Relaxed structures: MgAuF3

In MgAuF3, a fraction x of the Au atoms was replaced by Cu. Every composition used one cell of 10 atoms with 2 of these sites, and the atoms and the lattice relaxed.

Mg2CuAuF6 (Fm-3m), unstable to distortion according to a learned potential, relaxed in r2SCAN (VASP):
{"group": "Fm-3m", "cell": {"a": 7.771}, "sites": [["Au", "4b", 0, 0, 0.5], ["Cu", "4a", 0, 0, 0], ["F", "24d", 0, 0.25, 0.25], ["Mg", "8c", 0.25, 0.25, 0.25]]}

MgCuF3 (Pm-3m), relaxed in PBEsol (Quantum ESPRESSO):
{"group": "Pm-3m", "cell": {"a": 3.85}, "sites": [["Cu", "1a", 0, 0, 0], ["F", "3c", 0, 0.5, 0.5], ["Mg", "1b", 0.5, 0.5, 0.5]]}

MgCuF3 (Pm-3m), relaxed in r2SCAN (VASP):
{"group": "Pm-3m", "cell": {"a": 3.837}, "sites": [["Cu", "1a", 0, 0, 0], ["F", "3c", 0, 0.5, 0.5], ["Mg", "1b", 0.5, 0.5, 0.5]]}
